Relaxed structures from a DFT study of a regular Hf-O bond near the interface of HfO2/nitrided SiO2 on Si(001)

They can include metastable forms and reference structures, such as a clean host or a free molecule. Learned potentials proposed many of the starting structures, and made any amorphous part.

A reaction's end (H6Hf33N8O123Si124), relaxed in r2SCAN:
294
Lattice="10.8885 0 0 0 10.8885 0 0.129 1.8907 38.3862" pbc="T T T"
O 2.263 8.236 0.046
Si 6.539 1.257 0.3
Si 1.69 2.237 0.254
Si 9.984 4.984 0.348
Si 7.038 7.472 0.324
Si 9.174 9.767 0.33
Si 4.736 10.557 0.417
Si 3.871 4.444 0.5
Si 1.241 7.162 0.808
Si 2.834 0.563 1.508
Si 5.562 3.151 1.504
Si 0.08 3.268 1.639
Si 8.258 5.957 1.635
Si 5.504 8.688 1.648
Si 8.143 0.415 1.773
Si 10.787 8.744 1.766
Si 2.749 5.861 1.98
Si 6.882 4.542 2.928
Si 1.435 10.104 2.934
Si 4.141 1.884 2.984
Si 9.582 1.868 2.965
Si 4.166 7.348 3.074
Si 9.49 7.327 3.123
Si 6.825 9.944 3.147
Si 1.349 4.5 3.212
Si 0.083 0.538 4.345
Si 8.22 3.216 4.349
Si 5.447 0.491 4.391
Si 5.55 5.936 4.355
Si 2.752 8.715 4.362
Si 2.797 3.172 4.456
Si 10.883 5.95 4.456
Si 8.178 8.643 4.516
Si 6.848 1.854 5.713
Si 4.163 4.593 5.731
Si 1.413 7.328 5.737
Si 9.604 10.052 5.73
Si 1.412 1.833 5.8
Si 9.536 4.565 5.787
Si 6.841 7.266 5.83
Si 4.099 10.036 5.778
Si 8.214 0.504 7.081
Si 0.043 3.217 7.135
Si 5.503 3.216 7.09
Si 2.788 5.952 7.082
Si 0.047 8.678 7.095
Si 5.463 8.66 7.138
Si 2.753 0.478 7.167
Si 8.209 5.919 7.175
Si 9.545 1.846 8.478
Si 4.135 1.874 8.475
Si 1.431 4.597 8.465
Si 6.825 4.562 8.491
Si 4.121 7.284 8.493
Si 9.614 7.303 8.481
Si 1.38 9.999 8.495
Si 6.863 10.036 8.471
Si 5.497 0.523 9.838
Si 2.785 3.244 9.845
Si 8.2 3.23 9.831
Si 2.724 8.612 9.826
Si 8.221 8.642 9.816
Si 10.906 11.37 9.832
Si 5.47 5.907 9.861
Si 0.11 5.962 9.857
Si 1.38 1.88 11.149
Si 4.084 9.995 11.102
Si 6.816 1.942 11.22
Si 9.599 4.588 11.15
Si 6.885 7.249 11.173
Si 9.585 9.97 11.195
Si 4.104 4.597 11.285
Si 1.484 7.257 11.31
Si 5.416 8.581 12.411
Si 2.723 11.362 12.44
Si 8.21 11.415 12.431
Si 0.064 3.273 12.529
Si 8.282 5.908 12.565
Si 0.076 8.61 12.598
Si 5.466 3.299 12.684
Si 2.849 5.931 12.793
Si 6.731 10.064 13.583
Si 4 1.839 13.846
Si 9.57 1.849 13.781
Si 1.436 10.006 13.886
Si 9.653 7.241 13.999
Si 1.375 4.551 14.087
Si 6.903 4.674 14.07
Si 4.362 7.289 14.125
Si 7.857 8.478 14.756
Si 5.193 11.116 14.997
Si 0.165 11.546 15.119
Si 8.4 3.284 15.208
Si 3.057 8.905 15.187
Si 2.408 2.809 15.292
Si 6.521 6.688 15.373
Si 10.605 5.561 15.493
O 9.519 4.371 15.643
O 4.134 10.053 15.655
O 1.258 1.709 15.775
H 8.009 9.107 16.071
O 5.935 0.926 16.228
O 10.067 10.89 16.225
H 3.07 3.308 16.519
O 2.367 8.293 16.533
O 7.886 2.607 16.597
O 7.263 6.727 16.934
O 10.845 5.843 17.104
Si 7.043 1.397 17.279
Si 9.534 10.396 17.682
O 7.98 11.046 17.658
O 2.346 6.093 17.902
Si 2.89 7.608 17.907
O 4.51 7.681 17.861
O 9.226 8.754 17.871
O 0.553 9.762 17.903
Si 7.957 7.751 18.052
H 1.12 10.466 18.26
Si 0.871 5.598 18.421
O 6.124 2.015 18.474
O 6.787 8.76 18.518
H 0.74 9.008 18.491
O 4.181 3.876 18.905
O 1.352 4.064 18.852
O 10.037 11.376 18.915
Si 5.4 8.234 19.101
Si 5.642 3.277 19.326
O 8.258 6.751 19.358
N 2.366 8.249 19.381
N 6.834 4.377 19.648
Si 2.758 4.138 19.69
O 0.263 6.362 19.732
O 2.479 10.998 19.74
O 4.717 9.473 19.871
Si 6.982 5.964 20.128
O 5.695 6.954 20.066
Si 3.115 9.551 20.159
Si 9.537 11.856 20.336
O 8.307 1.955 20.434
O 2.745 5.425 20.646
O 2.825 2.794 20.71
O 5.477 2.667 20.95
O 10.929 1.742 20.966
O 9.75 4.261 21.143
Hf 1.779 7.239 21.194
O 9.415 10.574 21.301
Hf 7.694 3.579 21.509
Hf 9.705 6.357 21.523
O 10.753 8.265 21.562
Hf 1.907 11.549 21.571
N 7.552 5.735 21.727
Si 4.08 2.723 21.769
N 2.64 9.436 21.808
Si 10.578 3.079 21.928
O 8.314 8.244 21.978
Si 9.575 9.23 22.142
O 0.617 5.918 22.334
O 3.611 1.341 22.5
O 1.065 3.366 22.656
O 9.319 2.56 22.81
O 4.052 3.949 22.825
O 2.985 6.765 22.844
O 5.46 8.225 23.042
Hf 7.09 7.19 23.27
Hf 2.146 4.967 23.416
O 6.982 3.434 23.453
O 1.329 11.328 23.478
Hf 3.62 8.564 23.648
O 9.207 6.375 23.677
O 9.687 9.659 23.709
O 1.427 8.385 24.291
Hf 3.044 1.294 24.591
O 4.91 2.13 24.64
Hf 8.346 2.341 24.602
Hf 5.323 4.15 24.57
O 6.346 5.916 24.771
O 7.08 11.605 24.775
Hf 0.546 10.01 24.932
O 1.073 5.669 24.984
O 3.551 10.291 25.018
O 2.019 3.028 25.08
O 7.489 8.32 25.068
O 9.794 11.853 25.111
O 9.902 3.682 25.234
O 3.58 4.938 25.151
Hf 8.3 10.125 25.331
Hf 9.931 5.673 25.359
O 3.728 7.665 25.47
Hf 0.306 2.304 26.011
Hf 1.937 7.252 25.994
O 1.471 11.512 26.003
O 9.93 9.467 26.265
Hf 5.764 1.429 26.483
O 7.709 2.574 26.504
Hf 6.903 6.871 26.549
O 5.315 3.609 26.625
O 8.472 5.744 26.642
O 3.635 1.627 26.71
O 1.42 9.088 26.744
Hf 3.193 3.79 26.853
O 10.858 6.726 27.048
Hf 3.042 10.412 27.191
O 5.555 8.193 27.324
O 7.697 10.882 27.271
O 5.082 10.638 27.527
O 1.385 3.241 27.62
O 2.616 5.956 27.632
O 10.201 1.806 27.676
O 5.834 5.775 27.929
O 8.084 8.218 28.011
Hf 10.07 8.521 27.996
Hf 8.269 1.765 28.33
O 6.186 1.948 28.445
Hf 6.547 9.557 28.52
Hf 4.375 7.18 28.623
O 3.073 8.806 28.625
O 1.907 11.25 28.666
Hf 5.909 3.917 28.799
O 3.86 3.818 28.853
Hf 0.897 5.778 28.863
Hf 0.717 1.983 29.231
O 7.905 3.614 29.305
O 10.298 10.057 29.269
O 0.547 7.706 29.355
O 10.669 4.164 29.497
O 5.599 8.325 29.83
Hf 1.526 9.61 29.935
O 9.542 1.751 30.059
O 7.322 10.554 30.219
O 4.618 6.067 30.336
O 2.053 5.693 30.369
O 1.94 2.915 30.628
Hf 9.244 3.8 30.832
Hf 3.407 4.387 30.812
O 5.546 3.614 30.891
O 0.868 11.606 30.953
O 8.756 5.678 31.113
O 3.023 9.806 31.151
Hf 9.75 10.917 31.259
O 0.19 9.258 31.643
Hf 5.441 7.491 31.727
Si 6.675 10.7 31.811
N 5.542 11.994 32.054
Si 6.076 2.693 32.153
O 7.778 2.77 32.308
N 5.701 9.412 32.347
Hf 1.156 2.242 32.437
O 10.928 4.063 32.355
Si 8.43 6.442 32.511
O 0.499 6.642 32.574
O 9.102 7.934 32.55
Hf 3.991 10.494 32.639
N 8.136 10.976 32.629
O 6.857 6.532 32.66
Si 10.711 8.119 32.719
O 3.107 3.885 32.824
N 10.18 12.443 32.759
O 3.972 6.968 32.901
Si 8.597 12.442 33.321
Si 10.822 5.335 33.363
O 5.614 3.479 33.498
O 2.624 12.062 33.498
O 9.232 5.591 33.657
O 2.924 9.487 33.98
Si 4.174 3.897 34.077
O 0.327 8.621 34.162
Si 3.974 6.815 34.503
O 1.084 2.549 34.849
O 0.681 5.06 34.774
Si 1.824 8.636 34.78
O 8.238 1.861 34.89
O 4.268 5.276 34.877
Si 2.533 1.772 35.022
O 2.491 7.183 35.045
O 3.723 2.822 35.21
O 5.149 7.711 35.207
Si 0.438 3.794 35.756
O 9.738 3.682 35.944
O 1.593 9.308 36.218
Si 8.675 2.512 36.325
O 2.538 11.696 36.274
O 4.25 9.713 36.62
Si 5.145 8.358 36.687
Si 2.739 10.213 36.876
O 7.401 3.104 37.159
O 1.208 3.746 37.156
O 6.591 8.746 37.292
O 9.566 12.397 37.263
H 9.609 6.355 37.436
H 4.651 12.094 37.385
O 4.47 7.265 37.648
O 2.931 5.264 38.269
O 8.265 10.482 38.261
O 0.391 7.999 38.38

A reaction's end (H6Hf33N8O123Si124), relaxed in r2SCAN:
294
Lattice="10.8885 0 0 0 10.8885 0 0.129 1.8907 38.3862" pbc="T T T"
O 2.219 8.239 0.06
Si 1.647 2.218 0.248
Si 6.482 1.259 0.285
Si 9.919 4.973 0.322
Si 6.992 7.46 0.296
Si 9.114 9.768 0.317
Si 4.678 10.557 0.39
Si 3.813 4.439 0.485
Si 1.181 7.157 0.788
Si 2.783 0.552 1.5
Si 5.498 3.143 1.487
Si 0.015 3.252 1.607
Si 8.199 5.947 1.614
Si 5.44 8.677 1.607
Si 10.724 8.738 1.744
Si 8.073 0.405 1.762
Si 2.682 5.851 1.959
Si 9.514 1.861 2.939
Si 6.815 4.537 2.9
Si 1.37 10.097 2.908
Si 4.08 1.877 2.966
Si 4.098 7.345 3.04
Si 9.426 7.32 3.095
Si 6.749 9.931 3.12
Si 1.276 4.488 3.182
Si 10.901 0.528 4.312
Si 8.147 3.209 4.317
Si 5.477 5.929 4.318
Si 2.681 8.706 4.331
Si 5.377 0.481 4.365
Si 2.725 3.162 4.425
Si 10.811 5.939 4.424
Si 8.105 8.63 4.482
Si 6.773 1.848 5.68
Si 4.089 4.587 5.691
Si 9.458 4.558 5.75
Si 1.336 7.319 5.702
Si 4.023 10.029 5.744
Si 9.531 10.04 5.692
Si 1.338 1.824 5.763
Si 6.764 7.255 5.792
Si 8.139 0.491 7.035
Si 2.712 5.943 7.038
Si 2.674 0.468 7.129
Si 5.423 3.21 7.053
Si 10.85 3.207 7.088
Si 8.128 5.909 7.136
Si 5.384 8.649 7.093
Si 10.851 8.661 7.062
Si 9.465 1.834 8.424
Si 4.05 1.87 8.434
Si 1.345 4.591 8.408
Si 4.039 7.278 8.446
Si 1.301 9.986 8.45
Si 6.786 10.022 8.417
Si 6.742 4.558 8.453
Si 9.519 7.289 8.452
Si 5.42 0.504 9.772
Si 2.683 3.24 9.79
Si 8.119 3.213 9.774
Si 5.385 5.911 9.815
Si 10.913 5.942 9.81
Si 2.642 8.6 9.782
Si 8.121 8.633 9.786
Si 10.82 11.355 9.772
Si 4.013 9.986 11.043
Si 1.282 1.863 11.088
Si 6.736 1.914 11.148
Si 9.521 4.555 11.098
Si 9.504 9.962 11.142
Si 3.998 4.606 11.211
Si 6.773 7.255 11.158
Si 1.384 7.251 11.255
Si 5.293 8.593 12.42
Si 2.646 11.356 12.356
Si 8.135 11.401 12.379
Si 10.846 3.215 12.493
Si 8.201 5.887 12.487
Si 5.353 3.268 12.556
Si 10.88 8.613 12.551
Si 2.738 5.93 12.731
Si 6.658 10.088 13.563
Si 3.905 1.84 13.755
Si 9.46 1.801 13.79
Si 1.374 10.02 13.811
Si 6.757 4.635 13.903
Si 9.582 7.216 13.933
Si 1.293 4.514 13.994
Si 4.141 7.326 14.131
Si 7.698 8.365 14.615
Si 5.115 11.167 14.936
Si 8.243 3.303 15.102
Si 6.264 6.619 15.141
Si 0.131 11.517 15.085
Si 2.343 2.813 15.228
Si 2.915 9.005 15.273
O 9.354 4.417 15.437
Si 10.535 5.508 15.38
O 4.096 10.088 15.607
O 1.189 1.722 15.715
H 7.755 8.854 16.043
O 5.808 1.057 16.152
O 10.248 10.667 16.246
H 3.015 3.322 16.447
O 7.758 2.726 16.548
O 6.99 6.65 16.685
O 2.19 8.687 16.7
O 10.77 5.64 16.991
Si 6.923 1.504 17.2
O 7.906 11.137 17.452
Si 7.806 7.799 17.589
Si 9.349 10.416 17.554
O 9.167 8.768 17.716
O 2.093 6.391 17.845
O 4.322 7.768 17.868
Si 2.695 7.865 18.033
Si 0.778 5.603 18.348
O 6.702 8.744 18.259
O 6.081 2.007 18.473
O 1.487 4.188 18.83
O 8.261 6.602 18.776
O 10.107 11.136 18.791
O 4.293 4.003 18.884
H 9.268 6.449 18.952
Si 5.39 8.188 19.005
Si 5.702 3.311 19.331
O 10.714 6.219 19.524
N 6.996 4.309 19.594
N 2.328 8.411 19.57
Si 2.884 4.328 19.686
O 5.858 6.873 19.833
H 9.491 8.32 19.88
Si 7.139 5.914 19.981
O 4.862 9.354 19.967
O 2.848 11.113 19.971
Si 9.695 11.771 20.224
O 8.496 1.927 20.275
Si 3.283 9.589 20.325
O 2.894 5.712 20.474
O 8.993 8.112 20.682
O 2.934 3.05 20.764
O 0.193 1.669 20.872
O 5.557 2.724 20.94
O 9.899 4.154 21.227
O 9.58 10.516 21.184
Hf 2.002 7.343 21.445
Hf 7.863 3.525 21.46
N 7.776 5.817 21.561
Hf 9.951 6.237 21.605
Hf 2.028 11.584 21.694
Si 4.18 2.832 21.798
O 0.092 8.105 21.872
Si 10.692 2.917 21.957
Si 9.632 9.126 22.004
N 2.849 9.419 21.983
O 0.894 5.74 22.268
O 3.716 1.465 22.541
O 9.385 2.343 22.726
O 1.155 3.18 22.735
O 8.164 8.83 22.792
O 4.216 4.011 22.899
O 3.099 6.715 23.064
O 5.499 8.051 23.135
Hf 7.159 7.089 23.323
O 7.144 3.434 23.391
O 10.144 9.821 23.476
Hf 2.269 4.86 23.584
O 1.592 11.326 23.601
O 9.326 6.359 23.656
Hf 3.741 8.542 23.875
O 1.591 8.428 24.421
Hf 8.456 2.216 24.578
Hf 8.44 9.826 24.649
Hf 3.235 1.291 24.68
O 5.133 2.067 24.71
Hf 5.489 4.098 24.683
O 6.512 5.835 24.834
O 7.296 11.438 24.774
O 1.151 5.675 25.049
Hf 0.627 10.078 24.991
O 2.189 3.065 25.082
O 3.756 10.295 25.146
O 10.029 11.884 25.056
O 9.999 3.672 25.158
O 3.745 4.946 25.223
O 7.513 8.156 25.151
Hf 9.988 5.644 25.393
O 3.769 7.695 25.75
Hf 0.434 2.33 25.977
O 9.819 9.375 26.024
Hf 1.921 7.292 26.119
O 1.619 11.542 26.07
O 7.733 2.622 26.401
Hf 5.871 1.393 26.621
O 5.381 3.611 26.712
O 8.566 5.642 26.704
Hf 7.042 6.854 26.671
O 3.754 1.636 26.773
Hf 3.292 3.85 26.943
O 1.297 9.139 26.866
O 10.881 6.726 27.063
Hf 3.131 10.437 27.283
O 5.711 8.241 27.382
O 10.282 1.882 27.623
O 1.476 3.237 27.63
O 7.689 11.071 27.559
O 2.602 5.938 27.702
O 5.126 10.656 27.721
Hf 10.168 8.63 27.89
O 5.856 5.795 27.957
O 8.203 8.206 28.038
Hf 8.347 1.951 28.268
O 6.247 2.072 28.516
Hf 4.446 7.255 28.607
O 3.08 8.81 28.64
Hf 6.704 9.591 28.584
O 1.981 11.272 28.73
O 3.886 3.849 28.926
Hf 5.941 3.998 28.935
Hf 0.88 5.795 28.929
Hf 0.748 2.001 29.215
O 10.349 10.121 29.215
O 0.546 7.751 29.342
O 7.932 3.715 29.416
O 10.716 4.113 29.548
O 5.622 8.358 29.874
O 9.532 1.751 29.985
Hf 1.505 9.626 29.958
O 4.65 6.071 30.309
O 2.027 5.734 30.44
O 7.477 10.396 30.416
O 1.992 2.913 30.636
Hf 3.401 4.442 30.86
O 5.485 3.622 30.996
Hf 9.322 3.723 30.953
O 0.835 11.627 30.968
O 8.869 5.637 31.181
O 2.993 9.751 31.211
Hf 9.675 10.957 31.206
O 10.983 9.297 31.63
Hf 5.479 7.473 31.733
Si 6.727 10.635 31.939
N 5.564 11.932 32.074
Si 6.018 2.654 32.208
O 7.694 2.796 32.343
Hf 1.177 2.289 32.407
O 0.179 4.162 32.372
Si 8.467 6.405 32.547
N 5.712 9.368 32.459
N 10.081 1.812 32.569
O 6.883 6.466 32.644
O 9.071 7.926 32.631
O 0.517 6.733 32.658
Hf 3.999 10.471 32.658
N 8.183 10.997 32.746
Si 10.669 8.185 32.753
O 3.061 3.867 32.866
O 3.991 6.892 32.874
Si 8.578 1.64 33.308
Si 10.88 5.389 33.405
O 2.582 12.054 33.505
O 5.536 3.36 33.593
O 9.279 5.581 33.713
Si 4.109 3.86 34.131
O 2.954 9.509 34.055
O 0.326 8.749 34.164
Si 3.947 6.78 34.476
O 0.711 5.062 34.826
Si 1.82 8.637 34.778
O 8.271 1.938 34.891
O 0.986 2.508 34.86
O 4.243 5.254 34.904
Si 2.445 1.743 35.031
O 2.448 7.155 34.963
O 5.097 7.697 35.2
O 3.598 2.824 35.277
Si 0.414 3.787 35.77
O 9.719 3.747 36.022
Si 8.655 2.564 36.339
O 1.615 9.201 36.27
O 2.452 11.643 36.267
Si 5.11 8.343 36.674
O 4.245 9.718 36.664
Si 2.716 10.181 36.888
O 7.358 3.13 37.159
O 1.196 3.683 37.163
O 6.567 8.708 37.274
O 9.521 12.419 37.273
H 9.541 6.356 37.408
H 4.57 12.115 37.358
O 4.429 7.257 37.644
O 8.211 10.48 38.241
O 2.871 5.26 38.263
O 0.321 7.995 38.374

A reaction's end (H6Hf33N8O123Si124), relaxed in r2SCAN:
294
Lattice="10.8885 0 0 0 10.8885 0 0.129 1.8907 38.3862" pbc="T T T"
O 0.243 6.112 0.004
O 2.255 8.236 0.05
Si 6.526 1.26 0.289
Si 1.678 2.234 0.255
Si 7.024 7.474 0.322
Si 9.158 9.773 0.326
Si 9.965 4.987 0.351
Si 4.718 10.562 0.414
Si 3.852 4.448 0.506
Si 1.227 7.166 0.812
Si 2.821 0.569 1.515
Si 5.546 3.154 1.502
Si 0.062 3.267 1.637
Si 8.241 5.963 1.638
Si 5.485 8.691 1.643
Si 8.126 0.42 1.77
Si 10.771 8.752 1.764
Si 2.731 5.865 1.986
Si 6.861 4.55 2.928
Si 1.415 10.113 2.936
Si 4.126 1.893 2.986
Si 9.561 1.874 2.968
Si 9.472 7.337 3.121
Si 4.146 7.357 3.077
Si 6.804 9.951 3.143
Si 1.326 4.504 3.213
Si 0.063 0.544 4.349
Si 5.429 0.5 4.39
Si 8.198 3.226 4.351
Si 5.53 5.944 4.358
Si 2.731 8.725 4.365
Si 2.778 3.18 4.456
Si 10.862 5.958 4.455
Si 8.158 8.652 4.513
Si 6.824 1.865 5.715
Si 4.141 4.603 5.734
Si 1.387 7.338 5.739
Si 9.581 10.058 5.734
Si 1.394 1.844 5.802
Si 9.513 4.578 5.788
Si 6.821 7.277 5.83
Si 4.078 10.05 5.777
Si 8.194 0.517 7.08
Si 5.478 3.224 7.096
Si 10.911 3.231 7.133
Si 2.765 5.966 7.081
Si 5.442 8.675 7.135
Si 10.906 8.681 7.104
Si 2.735 0.49 7.172
Si 8.187 5.932 7.179
Si 4.11 1.888 8.492
Si 9.525 1.862 8.473
Si 1.405 4.615 8.464
Si 6.801 4.575 8.491
Si 4.096 7.303 8.487
Si 9.585 7.307 8.504
Si 1.354 10.012 8.491
Si 6.841 10.053 8.468
Si 5.484 0.534 9.848
Si 10.885 0.499 9.826
Si 8.184 3.246 9.828
Si 2.694 8.626 9.822
Si 8.188 8.665 9.826
Si 2.749 3.267 9.851
Si 5.443 5.926 9.851
Si 0.086 5.959 9.88
Si 4.056 10.006 11.096
Si 1.342 1.901 11.155
Si 6.813 1.96 11.223
Si 9.581 4.572 11.182
Si 6.844 7.267 11.174
Si 9.565 9.996 11.194
Si 4.07 4.632 11.277
Si 1.457 7.276 11.316
Si 5.35 8.574 12.421
Si 2.711 11.399 12.42
Si 8.209 11.437 12.45
Si 8.266 5.94 12.548
Si 10.905 3.234 12.596
Si 5.448 3.334 12.647
Si 0.053 8.642 12.597
Si 2.813 5.952 12.807
Si 6.696 10.074 13.525
Si 3.99 1.889 13.813
Si 9.534 1.802 13.918
Si 1.415 10.061 13.857
Si 6.863 4.721 14.021
Si 9.623 7.278 13.996
Si 1.342 4.565 14.096
Si 4.284 7.322 14.185
Si 7.806 8.506 14.727
Si 5.195 11.16 14.931
Si 8.334 3.35 15.192
Si 3 9.005 15.214
Si 0.217 11.523 15.245
Si 2.426 2.85 15.289
Si 6.468 6.714 15.346
Si 10.572 5.597 15.488
O 9.46 4.428 15.629
O 4.133 10.12 15.6
O 1.31 1.734 15.795
H 7.943 9.174 16.027
O 5.974 0.936 16.16
H 3.115 3.36 16.497
O 10.425 10.685 16.47
O 7.753 2.768 16.606
O 2.265 8.614 16.62
O 7.243 6.713 16.888
O 10.798 5.856 17.104
Si 7.003 1.479 17.24
O 8.042 11.182 17.568
O 9.242 8.707 17.749
Si 9.428 10.351 17.69
O 2.303 6.312 17.797
O 4.469 7.852 17.818
Si 2.838 7.828 17.927
H 9.516 3.227 17.979
Si 7.974 7.711 18.002
O 10.139 2.517 18.169
H 0.111 2.945 18.287
Si 0.901 5.731 18.384
O 6.073 1.977 18.463
O 6.833 8.751 18.481
O 4.255 3.961 18.844
O 1.454 4.194 18.753
Si 5.435 8.225 19.069
O 10.061 10.825 19.102
Si 5.669 3.286 19.3
O 8.305 6.714 19.289
N 2.405 8.361 19.448
Si 2.843 4.25 19.636
N 6.935 4.315 19.572
O 0.285 6.416 19.724
O 5.732 6.861 19.912
O 2.757 11.094 19.867
O 4.845 9.407 19.986
Si 7.04 5.91 20.06
Si 3.243 9.588 20.239
Si 9.587 11.741 20.336
O 8.346 1.844 20.378
O 2.824 5.569 20.53
O 2.859 2.931 20.658
O 0.089 1.699 20.884
O 5.485 2.702 20.92
O 9.799 4.23 21.067
Hf 1.819 7.295 21.197
Hf 7.754 3.517 21.452
Hf 9.758 6.338 21.497
O 9.472 10.65 21.537
O 10.785 8.26 21.603
Hf 1.915 11.517 21.592
Si 4.077 2.775 21.733
N 7.59 5.702 21.669
Si 10.622 3.044 21.854
N 2.692 9.434 21.869
O 8.345 8.235 21.966
Si 9.607 9.21 22.204
O 0.662 5.881 22.296
O 3.581 1.414 22.484
O 1.095 3.325 22.611
O 9.356 2.545 22.743
O 4.084 3.985 22.808
O 2.997 6.744 22.863
O 5.487 8.161 23.034
Hf 7.13 7.147 23.241
O 7.013 3.398 23.394
Hf 2.157 4.944 23.423
O 1.367 11.297 23.515
O 9.238 6.338 23.649
Hf 3.658 8.528 23.674
O 9.718 9.538 23.796
O 1.466 8.362 24.312
Hf 8.376 2.3 24.543
Hf 5.358 4.125 24.55
Hf 3.079 1.268 24.588
O 4.948 2.108 24.622
O 6.39 5.882 24.753
O 7.117 11.565 24.761
O 2.055 3.014 25.046
O 1.088 5.645 24.984
Hf 0.577 9.983 24.962
O 3.606 10.271 25.035
O 3.616 4.921 25.147
O 7.506 8.294 25.061
O 9.83 11.829 25.068
O 9.918 3.659 25.192
Hf 9.943 5.647 25.345
Hf 8.325 10.091 25.356
O 3.761 7.638 25.507
Hf 0.34 2.287 25.965
Hf 1.959 7.225 26.007
O 1.509 11.499 26.017
O 9.961 9.504 26.326
O 7.727 2.581 26.436
Hf 5.788 1.413 26.472
Hf 6.912 6.859 26.535
O 5.345 3.593 26.613
O 8.489 5.74 26.632
O 3.667 1.616 26.7
Hf 3.229 3.78 26.846
O 1.451 9.063 26.757
O 10.875 6.697 27.048
Hf 3.074 10.395 27.2
O 5.586 8.193 27.337
O 7.704 10.892 27.28
O 10.235 1.797 27.627
O 1.408 3.234 27.591
O 2.628 5.935 27.642
O 5.103 10.637 27.561
O 5.847 5.764 27.92
O 8.097 8.209 28.006
Hf 10.084 8.482 28.006
Hf 8.297 1.816 28.267
O 6.22 1.956 28.423
Hf 6.574 9.552 28.54
Hf 4.397 7.173 28.623
O 3.093 8.79 28.64
O 1.928 11.227 28.669
O 3.887 3.812 28.841
Hf 5.94 3.917 28.808
Hf 0.904 5.733 28.866
Hf 0.731 1.969 29.196
O 7.93 3.604 29.331
O 10.315 10.019 29.273
O 0.564 7.669 29.365
O 10.709 4.08 29.519
O 5.616 8.314 29.843
Hf 1.533 9.592 29.935
O 9.532 1.701 29.98
O 4.644 6.047 30.33
O 7.373 10.483 30.278
O 2.063 5.669 30.367
O 1.995 2.873 30.6
Hf 3.426 4.371 30.799
O 5.524 3.579 30.89
Hf 9.305 3.691 30.9
O 0.85 11.606 30.938
O 8.815 5.59 31.124
O 3.023 9.794 31.165
Hf 9.728 10.915 31.212
Hf 5.477 7.462 31.73
O 0.186 9.279 31.653
Si 6.703 10.66 31.854
N 5.551 11.95 32.062
Si 6.042 2.662 32.153
O 7.725 2.769 32.304
O 0.155 4.116 32.336
Hf 1.187 2.263 32.394
N 5.719 9.377 32.386
Si 8.473 6.388 32.493
O 9.116 7.897 32.52
N 10.117 1.73 32.596
O 6.896 6.48 32.637
O 0.552 6.68 32.602
Hf 4.001 10.464 32.649
Si 10.713 8.134 32.724
N 8.17 10.976 32.661
O 3.081 3.859 32.816
O 3.994 6.948 32.894
Si 8.589 12.483 33.288
Si 10.889 5.355 33.366
O 5.572 3.437 33.502
O 2.6 12.043 33.488
O 9.291 5.576 33.658
O 2.92 9.483 34.001
Si 4.138 3.875 34.078
O 0.31 8.65 34.173
Si 3.966 6.798 34.495
O 1.039 2.519 34.848
O 0.719 5.05 34.789
Si 1.812 8.626 34.783
O 8.278 1.89 34.871
O 4.247 5.257 34.871
Si 2.493 1.749 35.013
O 2.476 7.166 35.017
O 3.672 2.81 35.213
O 5.134 7.691 35.215
Si 0.439 3.786 35.76
O 9.74 3.71 35.974
O 1.597 9.264 36.239
Si 8.678 2.53 36.322
O 2.506 11.669 36.263
O 4.248 9.712 36.625
Si 5.134 8.351 36.688
Si 2.731 10.196 36.878
O 7.39 3.106 37.149
O 1.215 3.721 37.157
O 6.582 8.737 37.293
O 9.555 12.402 37.261
H 9.589 6.364 37.438
H 4.614 12.102 37.384
O 4.452 7.269 37.658
O 2.911 5.27 38.275
O 8.247 10.488 38.26
